Relaxed structures: amorphous Hf72Ba18Al10 oxide

A learned potential made each cell by melting and quenching, and DFT then relaxed it at 0 K.

A cell of the glass, with its volume free (Al4Ba6Hf26O64), relaxed in r2SCAN+rVV10:
100
Lattice="11.1605 0 0 0 11.1605 0 0 0 11.1605" pbc="T T T"
O 0.528 1.436 0.15
O 8.662 0.732 0.348
Hf 0.974 8.901 0.349
O 7.056 4.712 0.387
O 10.259 9.697 0.357
O 7.924 8.532 0.514
Hf 6.934 6.596 0.57
O 10.413 4.366 0.797
O 1.699 5.519 1.04
O 4.246 4.936 1.116
O 2.107 10.3 1.193
Ba 8.457 3.108 1.625
Hf 10.816 6.051 1.589
Hf 1.657 0.989 1.77
O 2.627 2.82 1.886
O 6.672 10.468 1.932
Al 2.803 4.588 2.037
Ba 4.351 9.261 1.978
O 0.57 8.008 2.223
O 5.64 2.008 2.253
O 8.832 6.454 2.257
O 6.087 7.014 2.497
Ba 9.324 9.554 2.665
O 0.156 0.828 2.925
O 3.262 7.022 2.918
O 3.277 0.659 3.199
O 8.477 1.01 3.255
Hf 6.575 0.62 3.501
Hf 4.133 2.536 3.493
Al 7.583 6.732 3.464
O 3.555 4.482 3.651
O 0.376 5.687 3.672
Hf 1.623 7.408 3.969
O 9.365 3.436 4.087
Hf 4.743 6.134 4.127
O 5.18 10.29 4.298
Hf 10.074 1.454 4.367
O 6.772 5.48 4.373
O 2.115 9.45 4.398
O 7.882 8.134 4.523
O 5.792 2.171 4.728
O 10.16 10.592 4.875
O 0.501 2.773 4.956
Hf 10.576 4.521 5.081
Hf 3.399 11.09 5.102
O 4.955 7.839 5.187
O 3.281 2.059 5.32
O 7.173 0.038 5.487
O 11.048 7.862 5.515
O 2.655 6.872 5.608
Hf 6.467 9.234 5.651
Hf 0.53 9.804 5.744
O 9.037 5.672 5.833
O 4.987 5.02 5.92
O 1.661 0.328 6.155
O 9.492 1.477 6.328
Hf 6.994 5.131 6.435
Hf 9.16 7.61 6.414
Hf 1.716 2.512 6.522
Al 3.754 7.973 6.599
Hf 6.07 1.762 6.683
O 4.609 0.257 6.779
O 8.171 9.308 6.859
O 7.672 3.277 7.039
O 2.251 4.332 7.039
O 7.155 7.086 6.95
O 2.402 9.152 7.094
O 10.66 3.887 7.155
O 5.28 8.968 7.368
Al 9.349 2.767 7.51
O 10.871 10.311 7.5
Hf 8.903 11.035 7.451
Hf 4.125 4.686 7.736
O 4.858 2.807 7.89
O 7.011 0.589 8.035
Ba 1.222 6.802 8.036
O 4.013 6.852 7.999
O 9.921 7.54 8.221
O 1.547 1.672 8.349
O 6.048 5.257 8.328
Hf 1.823 10.832 8.327
Hf 5.998 7.355 8.706
Hf 5.272 10.684 8.73
O 9.656 1.651 8.886
O 8.849 10.17 9.422
O 3.445 10.721 9.372
O 3.16 4.766 9.611
O 6.264 9.221 9.684
O 7.739 6.902 9.79
O 0.734 10.155 9.825
Ba 0.698 3.608 10.001
Hf 9.258 8.213 10.073
Hf 10.267 0.326 10.401
O 5.802 0.484 10.477
O 2.279 7.758 10.52
O 5.212 6.986 10.697
Ba 5.307 3.024 10.768
Hf 3.382 6.155 10.963
O 10.727 7.165 10.997
Hf 7.257 10.499 11.153

A cell of the glass, with its volume free (Al4Ba7Hf26O65), relaxed in r2SCAN+rVV10:
102
Lattice="11.2605 0 0 0 11.2605 0 0 0 11.2605" pbc="T T T"
O 6.218 2.493 0.204
Hf 10.397 8.018 0.2
Hf 4.851 7.452 0.511
Hf 6.813 10.122 0.52
O 10.955 1.197 0.597
O 2.629 1.319 0.646
O 8.743 9.349 0.69
O 6.154 5.807 0.783
O 8.05 0.56 0.887
O 3.748 3.585 1.008
O 3.633 8.959 1.035
O 0.269 6.617 1.113
O 0.085 9.566 1.059
Ba 9.885 3.453 1.185
O 9.064 6.685 1.294
Hf 9.877 10.981 1.288
O 3.863 6.211 1.784
O 6.022 8.579 1.852
Hf 6.786 1.631 2.113
Hf 5.322 4.455 2.127
O 5.927 11.035 2.212
O 7.365 3.67 2.334
Hf 3.005 2.294 2.564
Al 10.548 6.374 2.572
O 5.069 2.384 2.797
O 1.084 2.896 2.842
Hf 4.408 9.634 2.812
O 10.025 11.129 3.174
O 3.344 0.067 3.32
O 9.744 4.96 3.357
Hf 2.818 6.312 3.542
O 3.706 4.345 3.564
O 8.01 1.633 3.704
O 0.866 6.145 3.656
Ba 7.572 7.593 3.694
O 2.993 8.33 3.66
O 6.132 5.356 3.839
Ba 0.693 9.517 3.83
O 10.125 7.533 3.894
Hf 8.214 3.747 4.244
O 5.42 9.213 4.549
O 2.765 2.141 4.675
Hf 0.761 2.648 4.82
Al 3.478 0.588 5.044
Hf 9.367 0.644 4.963
O 9.856 2.688 4.991
O 8.353 10.047 4.969
O 0.252 0.63 5.109
Hf 10.618 5.936 5.227
Hf 4.931 4.67 5.316
O 6.663 3.339 5.438
O 3.583 6.186 5.355
Hf 6.55 10.417 5.597
O 5.147 0.686 5.684
O 0.499 4.396 5.68
O 8.692 5.29 5.754
O 2.55 10.88 6.154
O 7.636 0.907 6.278
Al 6.116 2.028 6.506
O 4.615 3.096 6.697
Ba 3.05 8.33 6.71
O 5.859 5.821 6.795
O 1.405 2.269 7.01
O 11.154 6.732 6.952
Hf 0.796 0.181 7.11
O 10.025 0.686 7.102
Al 7.641 5.761 7.24
O 8.446 7.406 7.349
O 0.472 9.45 7.251
O 6.427 9.751 7.453
Hf 3.041 2.97 7.929
Ba 10.314 3.54 7.889
O 7.741 4.153 8.042
O 3.138 4.995 8.026
Hf 10.466 8.154 8.129
Hf 8.349 0.344 8.214
O 6.442 1.481 8.276
O 9.144 9.709 8.418
Hf 4.961 5.512 8.684
O 3.947 9.543 8.743
O 3.884 1.293 8.846
Hf 7.476 8.511 8.828
Hf 5.184 11.003 8.917
O 6.841 6.422 9.049
O 0.914 0.591 9.126
O 8.816 1.812 9.429
O 5.196 3.734 9.499
Hf 7.231 3.055 9.638
O 7.145 10.503 9.704
O 0.353 7.992 9.81
O 2.605 3.09 9.913
O 9.091 7.509 9.9
O 4.125 6.741 10.015
O 0.079 3.573 10.339
Ba 2.159 9.895 10.534
Hf 1.046 1.889 10.592
O 8.299 4.432 10.671
Ba 1.923 5.468 10.734
O 6.526 8.253 10.698
Hf 4.274 2.141 10.825
O 5.043 0.08 10.888
Hf 7.791 6.272 11.008

A cell of the glass, with its volume free (Al4Ba6Hf26O64), relaxed in r2SCAN+rVV10:
100
Lattice="11.1256 0 0 0 11.1256 0 0 0 11.1256" pbc="T T T"
O 3.893 6.94 0.086
O 6.681 10.728 0.142
O 0.109 6.025 0.221
O 6.382 7.572 0.213
O 1.411 8.355 0.225
Hf 2.213 10.397 0.152
O 4.188 10.002 0.295
O 8.799 5.125 0.494
O 0.162 0.143 0.555
Al 0.733 1.892 0.645
Al 9.093 3.417 0.835
Hf 2.063 6.427 0.826
O 5.429 1.92 0.864
O 9.691 8.623 0.981
O 10.658 3.019 1.429
O 5.926 5.117 1.524
Hf 9.888 6.762 1.633
Hf 5.422 10.837 1.804
Hf 5.154 7.132 1.921
Hf 10.823 9.932 2.111
O 7.996 3.179 2.185
O 1.795 10.073 2.187
Hf 5.824 3.236 2.324
O 1.762 4.95 2.278
O 1.423 1.951 2.429
O 3.159 7.093 2.401
O 5.725 8.993 2.593
O 9.075 10.86 2.574
O 8.153 6.661 2.69
O 3.966 0.426 2.951
O 6.492 1.061 3.003
O 10.29 5.236 3.08
O 10.956 8.053 3.1
Hf 0.463 3.617 3.182
Hf 8.42 1.389 3.327
O 4.378 3.835 3.584
Hf 2.139 0.509 3.684
Hf 8.393 4.988 3.818
Hf 2.974 5.577 3.847
O 4.984 6.372 3.899
O 0.235 10.691 4.037
O 9.901 2.664 4.149
O 6.914 3.575 4.298
Ba 7.954 8.729 4.318
Hf 1.144 8.849 4.56
O 1.51 4.227 4.833
O 2.084 7.129 4.813
O 7.267 6.053 5.144
O 2.674 10.029 5.068
Hf 5.532 4.834 5.25
Ba 5.109 0.918 5.281
O 8.027 1.073 5.266
O 2.416 1.746 5.262
O 9.299 4.693 5.692
O 3.59 5.279 5.813
Hf 8.955 2.679 6.008
O 6.279 9.809 6.05
Ba 4.334 8.123 6.1
Ba 0.303 6.027 6.311
O 0.228 8.756 6.291
O 4.894 3.14 6.449
Hf 2.707 3.457 6.494
O 9.042 7.39 6.652
Ba 0.862 0.201 7.164
O 5.941 5.566 7.162
Hf 8.033 5.753 7.177
O 7.625 3.539 7.345
O 9.163 10.225 7.308
Al 9.936 8.681 7.389
O 10.028 2.055 7.481
Hf 7.204 10.465 7.657
O 1.25 4.271 7.819
O 2.447 1.96 7.919
Hf 5.645 3.849 8.327
O 3.632 4.371 8.292
O 7.662 1.114 8.665
O 9.755 4.678 8.689
O 4.458 7.955 8.739
O 5.487 10.864 8.914
Hf 8.879 2.835 9.008
O 7.711 6.255 9.048
O 1.635 6.768 9.018
O 10.517 8.417 8.992
O 7.271 9.011 8.96
Hf 3.677 6.185 9.329
O 4.696 2.308 9.369
O 1.745 9.927 9.365
Hf 2.724 2.835 9.615
Hf 0.43 4.904 9.565
Al 1 8.332 9.598
O 7.049 3.405 9.88
O 5.328 5.195 9.85
Hf 5.568 9.081 10.008
Hf 6.212 1.311 10.172
O 0.599 2.974 10.205
Ba 9.179 10.343 10.331
O 2.437 4.832 10.557
O 8.982 2.064 10.833
Hf 7.021 5.726 10.765
O 2.379 1.344 11.029

A cell of the glass, with its volume free (Al2Ba7Hf26O62), relaxed in r2SCAN+rVV10:
97
Lattice="11.0875 0 0 0 11.0875 0 0 0 11.0875" pbc="T T T"
Ba 9.306 5.83 0.297
Hf 1.14 8.162 0.304
O 3.433 0.583 0.435
Hf 7.436 3.049 0.669
O 6.067 1.532 0.971
O 0.887 6.285 1.034
O 10.151 8.321 1.012
Hf 3.965 9.655 1.052
O 3.144 7.841 1.266
O 8.738 10.4 1.366
Hf 10.386 2.036 1.454
O 5.947 9.748 1.462
O 7.178 4.77 1.593
Ba 4.551 5.662 1.738
O 10.729 3.95 1.764
O 0.932 9.75 1.756
O 8.344 2.001 2.199
Al 10.289 9.755 2.225
Hf 6.99 0.271 2.299
O 1.342 2.085 2.515
Ba 7.54 7.857 2.626
Hf 0.585 5.492 2.838
O 3.354 10.135 2.815
O 10.548 0.406 2.868
O 2.514 4.615 2.887
Hf 1.709 0.159 2.979
O 9.788 6.162 3.157
O 5.568 0.538 3.598
O 9.932 9.082 3.826
Ba 8.343 4.081 4.038
O 8.048 11.05 4.064
Hf 2.089 3.167 4.155
O 0.991 6.92 4.203
O 2.953 1.308 4.398
O 0.342 4.037 4.496
Ba 3.235 8.091 4.591
O 6.335 8.905 4.684
O 0.979 10.646 4.744
O 5.863 3.162 4.819
O 5.315 6.327 4.76
Hf 9.967 0.079 4.924
O 8.247 7.075 4.933
Hf 10.221 7.352 4.852
Hf 4.881 1.449 5.137
O 9.766 1.99 5.424
Al 7.115 10.296 5.405
O 3.357 3.972 5.652
Hf 5.302 4.703 5.961
Hf 6.648 7.417 6.022
O 3.582 10.123 6.029
O 6.12 0.351 6.338
O 10.278 5.581 6.314
O 8.698 10.114 6.258
Hf 2.005 0.276 6.404
O 1.407 2.287 6.37
Hf 10.82 3.493 6.421
O 7.248 5.118 6.35
O 10.843 8.056 6.766
O 3.752 1.412 6.938
O 11.031 11.022 7.006
O 2.468 7.098 7.081
O 6.18 9.028 7.312
Hf 2.962 3.258 7.598
O 5.322 6.442 7.601
O 9.321 3.54 7.736
O 5.086 3.569 7.686
O 8.052 7.469 7.689
Hf 4.667 10.409 7.741
O 1.121 4.384 7.757
Hf 8.663 5.46 7.825
Hf 0.643 6.436 7.751
Hf 9.971 9.582 7.787
Ba 7.718 1.579 8.114
O 2.422 10.731 8.287
O 3.38 4.977 8.819
Hf 3.471 7.072 8.78
O 10.214 6.048 9.024
Hf 6.451 7.692 9.045
O 4.561 8.792 9.103
O 8.585 10.426 9.057
O 5.331 0.556 9.18
O 7.299 5.546 9.335
O 2.817 2.158 9.433
Hf 5.406 4.692 9.394
O 1.627 7.004 9.609
O 10.795 9.123 9.686
O 6.477 2.98 9.936
Hf 1.939 0.343 10.112
O 5.051 6.553 10.223
Hf 4.718 1.848 10.548
O 7.66 8.054 10.628
Ba 1.539 4.198 10.651
Hf 9.029 9.44 10.713
O 2.41 9.57 10.66
O 0.383 1.179 11.037
O 9.214 2.851 10.98
O 4.375 3.841 11.021

A cell of the glass, with its volume free (Al4Ba6Hf26O64), relaxed in r2SCAN+rVV10:
100
Lattice="11.2678 0 0 0 11.2678 0 0 0 11.2678" pbc="T T T"
O 0.42 3.716 0.035
Hf 0.035 7.287 0.218
O 9.878 5.764 0.291
O 6.416 8.7 0.421
Ba 8.377 10.359 0.436
O 7.163 4.888 0.562
Ba 4.435 5.03 0.627
Al 4.889 8.215 1.059
O 1.787 11.115 1.197
Al 2.31 9.438 1.267
Ba 4.145 0.974 1.362
Hf 7.549 3.125 1.431
O 10.248 8.39 1.444
O 3.993 9.589 1.551
Hf 11.053 4.555 1.775
O 0.766 6.394 1.894
O 5.617 2.995 2.02
O 10.448 0.215 2.074
O 9.507 3.176 2.118
O 5.019 6.952 2.233
Ba 7.7 7.04 2.407
O 1.464 8.985 2.704
O 7.524 1.458 2.855
O 1.14 3.698 2.9
Hf 0.859 11.046 3.049
Hf 9.529 1.476 3.347
O 9.99 5.719 3.351
Hf 11.086 7.789 3.361
O 7.348 4.287 3.545
O 2.505 1.106 3.597
O 5.173 0.715 3.85
Al 1.469 2.517 4.05
Hf 6.225 2.695 4.027
O 9.291 8.309 4.025
O 0.122 1.39 4.323
O 6.655 9.028 4.496
O 0.091 9.856 4.467
O 8.786 0.001 4.6
Ba 4.145 7.435 4.587
O 4.395 3.124 4.654
Hf 8.93 4.736 4.809
Hf 6.71 11 4.762
O 9.184 2.669 4.982
Hf 3.768 1.143 5.305
O 0.555 7.414 5.276
O 7.921 6.517 5.443
O 2.598 5.355 5.45
O 6.882 1.601 5.723
O 2.01 2.758 5.721
Hf 8.28 8.538 5.707
O 2.644 9.025 5.845
O 10.518 4.968 6.052
O 5.016 10.872 6.242
Hf 0.636 9.387 6.267
O 2.27 0.185 6.391
Hf 8.978 1.023 6.444
Hf 3.872 4.166 6.393
O 5.319 5.504 6.405
Hf 1.033 5.893 6.477
O 7.624 10.528 6.629
O 8.037 4.27 6.736
O 10.031 8.624 6.843
O 10.864 11.226 6.824
Hf 0.861 1.572 6.933
O 4.355 2.176 6.96
Hf 7.06 5.958 7.287
O 10.297 2.339 7.389
Hf 3.459 9.925 7.427
O 7.396 7.98 7.624
O 2.015 6.912 7.775
Hf 9.803 4.242 7.853
Hf 6.213 0.249 7.971
O 0.489 4.615 8.247
O 8.042 1.208 8.275
O 3.297 4.101 8.328
O 9.053 6.076 8.413
O 4.349 8.412 8.405
O 1.754 9.528 8.413
O 4.14 0.152 8.735
O 1.68 1.905 8.707
Hf 9.452 8.332 8.783
Hf 3.85 2.162 8.956
O 5.877 2.075 9.243
O 6.415 6.06 9.271
O 6.525 10.122 9.274
O 8.55 3.761 9.49
O 11.113 7.573 9.506
Hf 2.564 7.72 9.469
Al 7.599 2.287 9.592
O 9.689 10.056 9.635
Hf 6.111 8.177 9.663
Hf 1.653 4.106 9.841
Ba 0.547 11.194 10.176
Hf 8.255 5.674 10.321
O 8.178 7.721 10.29
O 2.034 5.96 10.456
O 3.234 2.934 10.72
O 4.322 7.567 10.743
O 1.67 8.645 11.129
O 7.745 1.787 11.257

A cell of the glass, with its volume free (Al4Ba7Hf26O65), relaxed in r2SCAN+rVV10:
102
Lattice="11.2964 0 0 0 11.2964 0 0 0 11.2964" pbc="T T T"
Hf 6.912 2.438 0.193
O 11.088 8.074 0.314
O 3.008 4.573 0.479
O 2.995 1.042 0.554
Hf 1.074 9.5 0.616
Ba 10.335 1.323 0.667
O 2.714 8.431 0.731
O 5.273 10.354 0.777
O 10.159 4.475 0.856
Hf 7.316 10.573 0.893
Al 2.639 2.858 0.993
Ba 1.063 5.8 1.525
O 7.727 6.194 1.511
O 8.112 3.111 1.601
O 7.435 8.625 1.588
O 6.343 1.128 1.66
O 1.074 2.991 1.826
Hf 4.406 0.489 1.933
O 8.857 10.913 2.178
O 3.84 2.659 2.314
Ba 4.862 8.04 2.256
Hf 8.891 4.808 2.423
O 0.492 10.073 2.464
Al 8.123 7.556 2.784
O 3.285 10.401 2.942
O 9.734 6.69 3.023
O 10.342 1.304 3.35
O 2.005 7.287 3.378
Hf 0.314 2.707 3.653
O 4.593 5.515 3.683
O 5.874 9.951 3.746
O 10.43 4.325 3.948
Hf 1.849 9.243 3.86
Hf 10.047 10.609 3.903
O 4.836 1.076 3.952
Ba 7.405 1.826 3.985
O 7.708 4.452 4.024
O 8.929 8.779 3.998
O 1.991 1.763 4.201
O 6.921 7.296 4.15
Hf 3.775 2.854 4.293
Al 10.126 7.51 4.549
Hf 3.251 6.536 4.828
O 0.071 8.727 4.777
Hf 6.228 5.464 4.881
O 3.618 8.564 4.87
Hf 4.363 10.666 4.952
O 2.5 4.385 5.058
O 8.436 10.987 5.146
Hf 7.193 9.361 5.153
O 5.336 3.503 5.512
O 2.306 10.558 5.484
O 11.085 11.22 5.677
O 0.061 2.605 5.759
O 9.749 6.402 5.87
Hf 1.417 1.04 6.049
Hf 10.097 4.316 6.043
O 3.544 1.518 6.123
O 4.83 6.418 6.137
O 5.774 10.407 6.298
O 8.675 3.003 6.456
O 2.127 6.538 6.509
Al 2.04 4.828 6.712
O 7.129 5.557 6.803
O 7.798 8.492 6.857
O 0.419 4.521 7.267
Ba 1.505 8.839 7.286
Ba 9.318 0.648 7.444
Hf 4.707 2.534 7.406
O 6.599 1.953 7.705
Hf 8.688 6.96 7.697
Hf 7.442 3.82 7.926
O 2.844 3.836 7.965
O 1.271 1.289 8.139
O 9.257 4.915 8.094
Hf 5.348 6.472 8.058
O 10.411 7.932 8.217
O 5.416 4.284 8.369
O 4.614 8.294 8.371
Hf 0.832 3.258 8.848
O 4.093 1.445 8.947
Ba 5.881 10.562 8.888
O 7.073 6.857 9.029
O 10.387 2.686 9.545
O 3.889 6.092 9.48
O 1.694 7.818 9.611
O 3.273 10.126 9.715
Hf 11.162 7.136 9.846
Hf 2.494 0.62 9.896
O 0.299 5.133 9.865
O 7.781 3.657 9.96
Hf 3.797 4.159 10.01
Hf 3.656 8.101 10.17
O 2.087 2.784 10.342
Hf 9.605 4.5 10.254
O 9.2 6.516 10.277
O 7.711 9.385 10.502
O 0.749 11.017 10.674
O 7.796 0.792 10.779
O 5.157 3.138 10.972
Hf 7.406 7.504 11.048
O 5.421 7.575 11.091
